Relaxed structures: I4/mmm Rb2HgO2(110) on Fd-3m Si(110)

3 cells of Rb2HgO2(110) on 6 of Si(110), with [1-1-1] along [1-10]; the film is strained by +4.4% and −3.1% in the plane and −0.4% along its normal. The learned potential PET-MAD placed the film on the substrate, for up to three pairs of terminations. DFT then relaxed up to 6 Å on each side of the interface, with the rest of the substrate held and the rest of the film rigid, and the same atoms of each slab alone.

The interface (12 H, 21 Hg, 42 O, 42 Rb and 144 Si atoms), relaxed in r2SCAN+rVV10:
261
Lattice="7.6806 0 0 0 16.293 0 0 0 56" pbc="T T F"
H 0.008 2.223 6.72
H 3.848 2.223 6.72
H 1.932 4.58 6.72
H 5.772 4.58 6.72
H 0.008 7.654 6.72
H 3.848 7.654 6.72
H 1.932 10.011 6.72
H 5.772 10.011 6.72
H 0.008 13.085 6.72
H 3.848 13.085 6.72
H 1.932 15.443 6.72
H 5.772 15.443 6.72
Si 1.927 0.02 7.935
Si 5.768 0.02 7.935
Si 0.008 1.355 7.936
Si 3.849 1.355 7.936
Si 1.927 5.451 7.935
Si 5.768 5.451 7.935
Si 0.008 6.786 7.936
Si 3.849 6.786 7.936
Si 1.927 10.882 7.935
Si 5.768 10.882 7.935
Si 0.008 12.217 7.936
Si 3.849 12.217 7.936
Si 0.006 2.723 9.836
Si 3.846 2.723 9.836
Si 1.927 4.077 9.834
Si 5.767 4.077 9.834
Si 0.006 8.154 9.836
Si 3.846 8.154 9.836
Si 1.927 9.508 9.834
Si 5.767 9.508 9.834
Si 0.006 13.585 9.836
Si 3.846 13.585 9.836
Si 1.927 14.939 9.834
Si 5.767 14.939 9.834
Si 1.922 0.004 11.749
Si 5.763 0.004 11.749
Si 0.004 1.359 11.748
Si 3.844 1.359 11.748
Si 1.922 5.435 11.749
Si 5.763 5.435 11.749
Si 0.004 6.79 11.748
Si 3.844 6.79 11.748
Si 1.922 10.866 11.749
Si 5.763 10.866 11.749
Si 0.004 12.221 11.748
Si 3.844 12.221 11.748
Si 0 2.716 13.663
Si 3.84 2.716 13.663
Si 1.92 4.073 13.663
Si 5.76 4.073 13.663
Si 0 8.146 13.663
Si 3.84 8.146 13.663
Si 1.92 9.504 13.663
Si 5.76 9.504 13.663
Si 0 13.578 13.663
Si 3.84 13.578 13.663
Si 1.92 14.935 13.663
Si 5.76 14.935 13.663
Si 1.92 0 15.583
Si 5.76 0 15.583
Si 0 1.358 15.583
Si 3.84 1.358 15.583
Si 1.92 5.431 15.583
Si 5.76 5.431 15.583
Si 0 6.789 15.583
Si 3.84 6.789 15.583
Si 1.92 10.862 15.583
Si 5.76 10.862 15.583
Si 0 12.22 15.583
Si 3.84 12.22 15.583
Si 0 2.716 17.503
Si 3.84 2.716 17.503
Si 1.92 4.073 17.503
Si 5.76 4.073 17.503
Si 0 8.146 17.503
Si 3.84 8.146 17.503
Si 1.92 9.504 17.503
Si 5.76 9.504 17.503
Si 0 13.578 17.503
Si 3.84 13.578 17.503
Si 1.92 14.935 17.503
Si 5.76 14.935 17.503
Si 1.92 0 19.423
Si 5.76 0 19.423
Si 0 1.358 19.423
Si 3.84 1.358 19.423
Si 1.92 5.431 19.423
Si 5.76 5.431 19.423
Si 0 6.789 19.423
Si 3.84 6.789 19.423
Si 1.92 10.862 19.423
Si 5.76 10.862 19.423
Si 0 12.22 19.423
Si 3.84 12.22 19.423
Si 0 2.716 21.343
Si 3.84 2.716 21.343
Si 1.92 4.073 21.343
Si 5.76 4.073 21.343
Si 0 8.146 21.343
Si 3.84 8.146 21.343
Si 1.92 9.504 21.343
Si 5.76 9.504 21.343
Si 0 13.578 21.343
Si 3.84 13.578 21.343
Si 1.92 14.935 21.343
Si 5.76 14.935 21.343
Si 1.92 0 23.264
Si 5.76 0 23.264
Si 0 1.358 23.264
Si 3.84 1.358 23.264
Si 1.92 5.431 23.264
Si 5.76 5.431 23.264
Si 0 6.789 23.264
Si 3.84 6.789 23.264
Si 1.92 10.862 23.264
Si 5.76 10.862 23.264
Si 0 12.22 23.264
Si 3.84 12.22 23.264
Si 0.023 2.752 25.131
Si 7.663 13.595 25.108
Si 5.732 14.897 25.118
Si 1.984 4.061 25.227
Si 5.78 4.081 25.158
Si 0 8.118 25.25
Si 3.855 8.113 25.24
Si 1.903 9.496 25.189
Si 5.744 9.51 25.221
Si 3.752 13.622 25.176
Si 3.895 2.628 25.274
Si 1.847 15.048 25.266
Si 7.475 12.283 27.022
Si 7.517 1.56 27.124
Si 1.783 10.931 27.093
Si 5.602 10.885 27.142
Si 3.705 12.306 27.107
Si 5.929 16.093 27.109
Si 3.921 1.16 27.218
Si 2.064 5.342 27.224
Si 5.948 5.33 27.154
Si 3.963 6.736 27.195
Si 0.151 6.791 27.238
Si 1.787 0.136 27.267
Si 7.11 14.225 28.333
Si 6.434 3.346 28.478
Si 1.854 9.246 28.706
Si 3.913 8.178 29.144
Si 3.154 13.509 29.069
Si 4.302 2.445 29.158
Si 2.605 4.143 29.204
Si 7.467 8.216 29.23
Si 5.683 9.747 29.19
Si 1.403 15.154 29.24
Si 5.238 14.142 29.68
Si 0.556 3.586 29.971
O 4.359 1.619 30.536
O 3.901 7.343 30.52
O 7.39 7.436 30.636
Rb 5.607 5.362 31.331
O 5.618 14.493 31.267
O 0.174 3.553 31.52
Rb 6.761 0.992 31.64
Hg 7.612 13.871 31.642
Rb 0.612 10.384 31.809
Rb 1.804 6.381 31.851
Rb 3.214 15.839 31.939
Rb 4.013 11.902 32.001
Hg 5.268 8.743 32.088
Hg 2.976 3.135 32.21
O 1.565 13.041 32.302
Rb 0.388 3.804 34.524
O 7.068 0.775 34.639
O 5.684 5.029 34.741
Hg 3.829 5.684 34.748
O 0.537 10.335 34.729
Hg 1.275 0.233 34.752
O 1.975 6.368 34.766
Rb 7.211 7.508 34.825
Hg 6.378 11.052 34.756
O 4.548 11.796 34.793
Rb 5.511 14.614 34.779
O 3.161 15.963 34.821
Rb 4.773 2.164 34.908
Rb 2.968 9.185 34.87
Rb 2.073 12.944 34.909
Rb 6.75 1.072 37.66
O 4.444 2.568 37.658
Hg 2.527 2.971 37.661
O 0.608 3.365 37.662
Rb 5.983 4.858 37.66
Rb 1.63 6.503 37.66
O 7.004 7.999 37.658
Hg 5.088 8.402 37.661
O 3.168 8.796 37.662
Rb 0.863 10.289 37.66
Rb 4.19 11.934 37.66
O 1.884 13.43 37.658
Hg 7.648 13.834 37.661
O 5.729 14.227 37.662
Rb 3.423 15.72 37.66
Hg 1.247 0.256 40.539
O 7.009 0.65 40.54
Rb 4.703 2.142 40.539
Rb 0.35 3.787 40.538
O 5.724 5.283 40.536
Hg 3.808 5.687 40.539
O 1.888 6.081 40.54
Rb 7.263 7.573 40.539
Rb 2.91 9.218 40.538
O 0.604 10.714 40.536
Hg 6.368 11.118 40.539
O 4.449 11.512 40.54
Rb 2.143 13.004 40.539
Rb 5.47 14.649 40.538
O 3.164 16.145 40.536
Rb 6.75 1.072 43.416
O 4.444 2.568 43.414
Hg 2.527 2.971 43.418
O 0.608 3.365 43.419
Rb 5.983 4.858 43.417
Rb 1.63 6.503 43.416
O 7.004 7.999 43.414
Hg 5.088 8.402 43.418
O 3.168 8.796 43.419
Rb 0.863 10.289 43.417
Rb 4.19 11.934 43.416
O 1.884 13.43 43.414
Hg 7.648 13.834 43.418
O 5.729 14.227 43.419
Rb 3.423 15.72 43.417
Hg 1.246 0.257 46.346
Rb 4.665 2.13 46.297
Rb 0.388 3.805 46.295
Hg 3.806 5.688 46.346
Rb 7.225 7.561 46.297
Rb 2.948 9.236 46.295
Hg 6.366 11.118 46.346
Rb 2.104 12.992 46.297
Rb 5.508 14.667 46.295
O 7.07 0.905 46.355
O 5.659 5.035 46.357
O 1.95 6.336 46.355
O 0.539 10.466 46.357
O 4.51 11.767 46.355
O 3.099 15.897 46.357
Rb 6.768 1.129 49.229
O 4.364 2.286 49.165
Hg 2.524 2.966 49.192
O 0.682 3.641 49.161
Rb 5.966 4.801 49.229
Rb 1.647 6.561 49.229
O 6.925 7.717 49.165
Hg 5.084 8.397 49.192
O 3.242 9.072 49.161
Rb 0.845 10.232 49.229
Rb 4.208 11.992 49.229
O 1.804 13.148 49.165
Hg 7.645 13.828 49.192
O 5.802 14.503 49.161
Rb 3.406 15.663 49.229

The strained slab of I4/mmm Rb2HgO2(110) alone (21 Hg, 42 O and 42 Rb atoms), relaxed in r2SCAN+rVV10:
105
Lattice="7.6806 0 0 0 16.293 0 0 0 30.72" pbc="T T F"
Rb 6.741 1.148 6.684
Hg 2.503 2.983 6.74
Rb 5.946 4.816 6.683
Rb 1.619 6.577 6.684
Hg 5.063 8.413 6.739
Rb 0.827 10.246 6.684
Rb 4.181 12.01 6.684
Hg 7.625 13.846 6.739
Rb 3.389 15.681 6.684
O 4.343 2.302 6.755
O 0.664 3.666 6.757
O 6.902 7.728 6.754
O 3.224 9.097 6.756
O 1.783 13.162 6.754
O 5.786 14.53 6.756
Hg 1.226 0.269 9.563
O 7.054 0.915 9.559
Rb 4.641 2.144 9.6
Rb 0.369 3.824 9.603
O 5.637 5.052 9.558
Hg 3.784 5.699 9.564
O 1.931 6.346 9.558
Rb 7.198 7.573 9.6
Rb 2.93 9.255 9.602
O 0.517 10.483 9.557
Hg 6.345 11.13 9.563
O 4.492 11.777 9.558
Rb 2.079 13.005 9.6
Rb 5.492 14.686 9.602
O 3.08 15.915 9.557
Rb 6.73 1.087 12.48
O 4.424 2.583 12.479
Hg 2.507 2.987 12.482
O 0.588 3.381 12.483
Rb 5.963 4.874 12.481
Rb 1.61 6.519 12.48
O 6.984 8.014 12.479
Hg 5.067 8.418 12.482
O 3.148 8.812 12.483
Rb 0.842 10.305 12.481
Rb 4.17 11.95 12.48
O 1.864 13.445 12.479
Hg 7.628 13.849 12.482
O 5.708 14.243 12.483
Rb 3.403 15.736 12.481
Hg 1.227 0.272 15.36
O 6.989 0.666 15.361
Rb 4.683 2.158 15.36
Rb 0.33 3.803 15.359
O 5.704 5.299 15.357
Hg 3.787 5.703 15.36
O 1.868 6.097 15.361
Rb 7.243 7.589 15.36
Rb 2.89 9.234 15.359
O 0.584 10.73 15.357
Hg 6.347 11.134 15.36
O 4.428 11.528 15.361
Rb 2.123 13.02 15.36
Rb 5.45 14.665 15.359
O 3.144 16.161 15.357
Rb 6.73 1.087 18.237
O 4.424 2.583 18.235
Hg 2.507 2.987 18.239
O 0.588 3.381 18.24
Rb 5.963 4.874 18.238
Rb 1.61 6.519 18.237
O 6.984 8.014 18.235
Hg 5.067 8.418 18.239
O 3.148 8.812 18.24
Rb 0.842 10.305 18.238
Rb 4.17 11.95 18.237
O 1.864 13.445 18.235
Hg 7.628 13.849 18.239
O 5.708 14.243 18.24
Rb 3.403 15.736 18.238
Rb 4.644 2.146 21.118
Rb 0.367 3.821 21.116
Rb 7.204 7.577 21.118
Rb 2.927 9.252 21.116
Rb 2.084 13.008 21.118
Rb 5.488 14.683 21.116
Hg 1.225 0.272 21.167
O 7.05 0.921 21.176
O 5.639 5.051 21.178
Hg 3.786 5.703 21.167
O 1.929 6.352 21.176
O 0.518 10.482 21.178
Hg 6.346 11.134 21.167
O 4.489 11.783 21.176
O 3.079 15.912 21.178
O 4.344 2.302 23.986
Hg 2.504 2.982 24.013
O 0.662 3.657 23.982
Rb 5.945 4.816 24.05
O 6.904 7.733 23.986
Hg 5.064 8.413 24.013
O 3.222 9.088 23.982
Rb 0.825 10.248 24.05
O 1.784 13.164 23.986
Hg 7.624 13.844 24.013
O 5.782 14.519 23.982
Rb 3.385 15.678 24.05
Rb 6.748 1.145 24.05
Rb 1.627 6.576 24.05
Rb 4.187 12.007 24.05
